Relaxed structures from a DFT study of the step PH3(g) → PH2* + H* (at the two atoms of one dimer (bare Si and bare C)) on clean Si(001)-2×1

They can include metastable forms, forms that only their symmetry keeps from distorting, and reference structures, such as a clean host or a free molecule. Many lattices were held, and may come from another functional. Learned potentials proposed many of the starting structures, and made any amorphous part.

A slab (1 C, 35 H, 1 P and 111 Si atoms), relaxed in r2SCAN+rVV10 with the first 64 atoms held:
148
Lattice="15.3748 0 0 0 15.3748 0 0 0 21" pbc="T T F"
H 1.922 0.789 4.75
H 5.766 0.789 4.75
H 9.609 0.789 4.75
H 13.453 0.789 4.75
H 1.922 3.055 4.75
H 5.766 3.055 4.75
H 9.609 3.055 4.75
H 13.453 3.055 4.75
H 1.922 4.633 4.75
H 5.766 4.633 4.75
H 9.609 4.633 4.75
H 13.453 4.633 4.75
H 1.922 6.899 4.75
H 5.766 6.899 4.75
H 9.609 6.899 4.75
H 13.453 6.899 4.75
H 1.922 8.476 4.75
H 5.766 8.476 4.75
H 9.609 8.476 4.75
H 13.453 8.476 4.75
H 1.922 10.742 4.75
H 5.766 10.742 4.75
H 9.609 10.742 4.75
H 13.453 10.742 4.75
H 1.922 12.32 4.75
H 5.766 12.32 4.75
H 9.609 12.32 4.75
H 13.453 12.32 4.75
H 1.922 14.586 4.75
H 5.766 14.586 4.75
H 9.609 14.586 4.75
H 13.453 14.586 4.75
Si 1.922 1.922 5.718
Si 5.766 1.922 5.718
Si 9.609 1.922 5.718
Si 13.453 1.922 5.718
Si 1.922 5.766 5.718
Si 5.766 5.766 5.718
Si 9.609 5.766 5.718
Si 13.453 5.766 5.718
Si 1.922 9.609 5.718
Si 5.766 9.609 5.718
Si 9.609 9.609 5.718
Si 13.453 9.609 5.718
Si 1.922 13.453 5.718
Si 5.766 13.453 5.718
Si 9.609 13.453 5.718
Si 13.453 13.453 5.718
Si 0 1.922 7.077
Si 3.844 1.922 7.077
Si 7.687 1.922 7.077
Si 11.531 1.922 7.077
Si 0 5.766 7.077
Si 3.844 5.766 7.077
Si 7.687 5.766 7.077
Si 11.531 5.766 7.077
Si 0 9.609 7.077
Si 3.844 9.609 7.077
Si 7.687 9.609 7.077
Si 11.531 9.609 7.077
Si 0 13.453 7.077
Si 3.844 13.453 7.077
Si 7.687 13.453 7.077
Si 11.531 13.453 7.077
Si 3.907 0 8.432
Si 7.674 0 8.439
Si 11.587 0 8.436
Si 15.351 0 8.44
Si 3.868 3.848 8.443
Si 7.626 3.844 8.433
Si 11.558 3.841 8.428
Si 15.305 3.85 8.441
Si 3.907 7.687 8.43
Si 7.65 7.687 8.413
Si 11.6 7.687 8.415
Si 15.37 7.687 8.427
Si 3.868 11.527 8.442
Si 7.625 11.531 8.433
Si 11.558 11.533 8.427
Si 15.305 11.525 8.441
Si 9.627 7.689 9.629
Si 1.95 0 9.688
Si 9.638 0 9.707
Si 1.891 3.846 9.69
Si 9.593 3.819 9.672
Si 1.957 7.687 9.692
Si 1.891 11.528 9.69
Si 9.593 11.555 9.67
Si 5.794 0 9.893
Si 13.469 0 9.9
Si 5.749 3.858 9.909
Si 13.412 3.861 9.91
Si 5.79 7.688 9.889
Si 13.49 7.687 9.865
Si 5.748 11.517 9.909
Si 13.411 11.514 9.91
Si 9.57 5.759 10.928
Si 9.567 9.617 10.93
Si 1.919 1.922 11.013
Si 9.61 1.923 11.028
Si 1.919 5.766 11.02
Si 1.919 9.608 11.021
Si 1.919 13.452 11.013
Si 9.61 13.45 11.027
Si 5.766 1.924 11.302
Si 13.443 1.931 11.307
Si 5.793 5.789 11.323
Si 13.421 5.81 11.313
Si 5.794 9.586 11.323
Si 13.421 9.565 11.312
Si 5.766 13.45 11.303
Si 13.443 13.444 11.307
Si 3.734 1.818 12.548
Si 0.103 2.03 12.547
Si 7.869 5.745 12.529
Si 11.323 6.038 12.48
Si 11.324 9.339 12.479
Si 7.868 9.625 12.533
Si 0.103 13.343 12.547
Si 3.733 13.558 12.548
Si 11.413 1.883 12.564
Si 7.794 2.031 12.554
Si 0.093 5.669 12.551
Si 3.744 5.879 12.554
Si 3.744 9.497 12.554
Si 0.093 9.704 12.551
Si 7.794 13.341 12.554
Si 11.413 13.493 12.562
Si 0.985 -0.001 13.282
Si 8.674 -0.001 13.285
Si 2.854 3.851 13.282
Si 10.513 3.959 13.312
Si 0.994 7.686 13.292
C 10.753 7.69 13.335
Si 10.514 11.416 13.31
Si 2.854 11.525 13.282
Si 8.774 7.683 13.582
Si 3.209 0.001 14.004
Si 10.892 0 13.971
Si 0.626 3.847 14
Si 8.299 3.889 13.951
Si 3.216 7.688 14.016
Si 0.625 11.526 14
Si 8.3 11.483 13.951
H 11.16 7.686 14.356
H 7.066 7.535 15.715
P 8.483 7.525 15.824
H 8.565 8.931 16.04

A slab (1 C, 35 H, 1 P and 111 Si atoms), relaxed in rev-vdW-DF2 with the first 64 atoms held:
148
Lattice="15.3748 0 0 0 15.3748 0 0 0 21" pbc="T T F"
H 1.922 0.789 4.75
H 5.766 0.789 4.75
H 9.609 0.789 4.75
H 13.453 0.789 4.75
H 1.922 3.055 4.75
H 5.766 3.055 4.75
H 9.609 3.055 4.75
H 13.453 3.055 4.75
H 1.922 4.633 4.75
H 5.766 4.633 4.75
H 9.609 4.633 4.75
H 13.453 4.633 4.75
H 1.922 6.899 4.75
H 5.766 6.899 4.75
H 9.609 6.899 4.75
H 13.453 6.899 4.75
H 1.922 8.476 4.75
H 5.766 8.476 4.75
H 9.609 8.476 4.75
H 13.453 8.476 4.75
H 1.922 10.742 4.75
H 5.766 10.742 4.75
H 9.609 10.742 4.75
H 13.453 10.742 4.75
H 1.922 12.32 4.75
H 5.766 12.32 4.75
H 9.609 12.32 4.75
H 13.453 12.32 4.75
H 1.922 14.586 4.75
H 5.766 14.586 4.75
H 9.609 14.586 4.75
H 13.453 14.586 4.75
Si 1.922 1.922 5.718
Si 5.766 1.922 5.718
Si 9.609 1.922 5.718
Si 13.453 1.922 5.718
Si 1.922 5.766 5.718
Si 5.766 5.766 5.718
Si 9.609 5.766 5.718
Si 13.453 5.766 5.718
Si 1.922 9.609 5.718
Si 5.766 9.609 5.718
Si 9.609 9.609 5.718
Si 13.453 9.609 5.718
Si 1.922 13.453 5.718
Si 5.766 13.453 5.718
Si 9.609 13.453 5.718
Si 13.453 13.453 5.718
Si 0 1.922 7.077
Si 3.844 1.922 7.077
Si 7.687 1.922 7.077
Si 11.531 1.922 7.077
Si 0 5.766 7.077
Si 3.844 5.766 7.077
Si 7.687 5.766 7.077
Si 11.531 5.766 7.077
Si 0 9.609 7.077
Si 3.844 9.609 7.077
Si 7.687 9.609 7.077
Si 11.531 9.609 7.077
Si 0 13.453 7.077
Si 3.844 13.453 7.077
Si 7.687 13.453 7.077
Si 11.531 13.453 7.077
Si 3.907 0 8.445
Si 11.587 0 8.449
Si 7.625 3.844 8.445
Si 11.559 3.841 8.438
Si 3.907 7.687 8.443
Si 7.65 7.687 8.424
Si 11.601 7.687 8.427
Si 15.372 7.687 8.437
Si 7.624 11.531 8.445
Si 11.559 11.534 8.438
Si 7.675 0 8.45
Si 15.351 0 8.451
Si 3.867 3.848 8.454
Si 15.305 3.85 8.453
Si 3.867 11.527 8.453
Si 15.305 11.525 8.453
Si 1.949 0 9.712
Si 9.637 0 9.733
Si 1.892 3.847 9.715
Si 9.595 3.815 9.694
Si 1.956 7.687 9.717
Si 9.627 7.689 9.652
Si 1.892 11.528 9.715
Si 9.594 11.559 9.693
Si 5.795 0 9.911
Si 13.469 0 9.919
Si 5.747 3.858 9.928
Si 13.411 3.861 9.93
Si 5.791 7.688 9.908
Si 13.492 7.687 9.883
Si 5.747 11.517 9.928
Si 13.41 11.514 9.93
Si 1.919 1.922 11.049
Si 9.57 5.756 10.959
Si 9.567 9.62 10.962
Si 1.919 13.452 11.048
Si 9.609 1.923 11.066
Si 1.919 5.766 11.057
Si 1.919 9.608 11.057
Si 9.608 13.451 11.064
Si 5.765 1.924 11.327
Si 13.442 1.931 11.334
Si 13.423 5.81 11.339
Si 5.794 9.586 11.35
Si 13.423 9.565 11.338
Si 13.442 13.444 11.334
Si 5.765 13.45 11.328
Si 5.794 5.789 11.35
Si 11.329 6.035 12.519
Si 11.33 9.34 12.519
Si 3.739 1.808 12.591
Si 11.418 1.874 12.609
Si 0.097 2.039 12.591
Si 7.786 2.041 12.6
Si 0.089 5.66 12.596
Si 7.867 5.735 12.569
Si 3.75 5.888 12.598
Si 3.75 9.488 12.598
Si 7.865 9.636 12.573
Si 0.088 9.713 12.595
Si 0.098 13.334 12.59
Si 7.786 13.331 12.599
Si 11.416 13.501 12.607
Si 3.738 13.568 12.591
Si 0.986 -0.001 13.326
Si 8.674 -0.001 13.33
Si 2.853 3.85 13.326
Si 0.997 7.686 13.339
Si 2.853 11.526 13.326
Si 10.504 3.954 13.359
C 10.757 7.689 13.383
Si 10.504 11.421 13.356
Si 8.77 7.684 13.621
Si 8.274 3.892 14.044
Si 8.274 11.481 14.044
Si 3.226 0.001 14.091
Si 10.909 0 14.064
Si 0.609 3.847 14.088
Si 3.236 7.688 14.104
Si 0.609 11.526 14.088
H 11.168 7.685 14.413
H 7.039 7.538 15.759
P 8.469 7.528 15.881
H 8.542 8.949 16.088

A slab (1 C, 35 H, 1 P and 111 Si atoms), relaxed in PBEsol with the first 64 atoms held:
148
Lattice="15.3748 0 0 0 15.3748 0 0 0 21" pbc="T T F"
H 1.922 0.789 4.75
H 5.766 0.789 4.75
H 9.609 0.789 4.75
H 13.453 0.789 4.75
H 1.922 3.055 4.75
H 5.766 3.055 4.75
H 9.609 3.055 4.75
H 13.453 3.055 4.75
H 1.922 4.633 4.75
H 5.766 4.633 4.75
H 9.609 4.633 4.75
H 13.453 4.633 4.75
H 1.922 6.899 4.75
H 5.766 6.899 4.75
H 9.609 6.899 4.75
H 13.453 6.899 4.75
H 1.922 8.476 4.75
H 5.766 8.476 4.75
H 9.609 8.476 4.75
H 13.453 8.476 4.75
H 1.922 10.742 4.75
H 5.766 10.742 4.75
H 9.609 10.742 4.75
H 13.453 10.742 4.75
H 1.922 12.32 4.75
H 5.766 12.32 4.75
H 9.609 12.32 4.75
H 13.453 12.32 4.75
H 1.922 14.586 4.75
H 5.766 14.586 4.75
H 9.609 14.586 4.75
H 13.453 14.586 4.75
Si 1.922 1.922 5.718
Si 5.766 1.922 5.718
Si 9.609 1.922 5.718
Si 13.453 1.922 5.718
Si 1.922 5.766 5.718
Si 5.766 5.766 5.718
Si 9.609 5.766 5.718
Si 13.453 5.766 5.718
Si 1.922 9.609 5.718
Si 5.766 9.609 5.718
Si 9.609 9.609 5.718
Si 13.453 9.609 5.718
Si 1.922 13.453 5.718
Si 5.766 13.453 5.718
Si 9.609 13.453 5.718
Si 13.453 13.453 5.718
Si 0 1.922 7.077
Si 3.844 1.922 7.077
Si 7.687 1.922 7.077
Si 11.531 1.922 7.077
Si 0 5.766 7.077
Si 3.844 5.766 7.077
Si 7.687 5.766 7.077
Si 11.531 5.766 7.077
Si 0 9.609 7.077
Si 3.844 9.609 7.077
Si 7.687 9.609 7.077
Si 11.531 9.609 7.077
Si 0 13.453 7.077
Si 3.844 13.453 7.077
Si 7.687 13.453 7.077
Si 11.531 13.453 7.077
Si 3.912 0 8.433
Si 7.675 0 8.437
Si 11.589 -0.001 8.438
Si 15.351 0 8.438
Si 3.868 3.848 8.442
Si 7.619 3.844 8.433
Si 11.559 3.841 8.425
Si 15.3 3.849 8.441
Si 0 7.687 8.425
Si 3.915 7.687 8.43
Si 7.65 7.687 8.411
Si 11.609 7.687 8.415
Si 3.868 11.527 8.442
Si 7.618 11.531 8.432
Si 11.56 11.534 8.424
Si 15.3 11.525 8.441
Si 9.63 7.688 9.625
Si 1.951 0 9.687
Si 9.636 -0.001 9.71
Si 1.89 3.846 9.689
Si 9.592 3.812 9.667
Si 1.962 7.688 9.691
Si 1.89 11.528 9.689
Si 9.592 11.562 9.664
Si 5.799 -0.001 9.892
Si 13.472 0 9.898
Si 5.745 3.859 9.911
Si 13.408 3.862 9.909
Si 5.796 7.688 9.89
Si 13.498 7.687 9.862
Si 5.744 11.516 9.91
Si 13.408 11.513 9.909
Si 9.569 5.754 10.923
Si 9.568 9.622 10.923
Si 1.918 1.922 11.016
Si 9.606 1.922 11.034
Si 1.92 5.766 11.022
Si 1.921 9.608 11.024
Si 1.918 13.452 11.015
Si 9.604 13.45 11.031
Si 5.765 1.924 11.297
Si 13.442 1.931 11.3
Si 5.798 5.79 11.322
Si 13.423 5.81 11.306
Si 5.799 9.586 11.32
Si 13.423 9.565 11.305
Si 5.765 13.45 11.299
Si 13.442 13.444 11.3
Si 3.736 1.801 12.545
Si 0.098 2.047 12.544
Si 0.091 5.651 12.548
Si 7.873 5.731 12.53
Si 11.328 6.044 12.467
Si 11.329 9.331 12.468
Si 7.873 9.639 12.53
Si 0.09 9.72 12.548
Si 0.098 13.325 12.543
Si 3.735 13.577 12.545
Si 11.416 1.866 12.558
Si 7.787 2.049 12.555
Si 3.748 5.897 12.551
Si 3.75 9.481 12.55
Si 7.787 13.317 12.557
Si 11.414 13.507 12.556
Si 0.996 -0.001 13.23
Si 2.841 3.852 13.231
Si 1.008 7.686 13.245
Si 2.842 11.525 13.231
Si 8.683 15.371 13.228
Si 10.496 3.956 13.252
C 10.757 7.689 13.327
Si 10.494 11.417 13.251
Si 8.784 7.685 13.562
Si 3.205 0.002 14.028
Si 0.628 3.847 14.024
Si 8.298 3.891 13.981
Si 3.216 7.689 14.039
Si 0.629 11.525 14.022
Si 8.298 11.475 13.985
Si 10.887 15.373 13.988
H 11.16 7.684 14.36
H 7.063 7.543 15.677
P 8.492 7.555 15.811
H 8.531 8.986 15.974
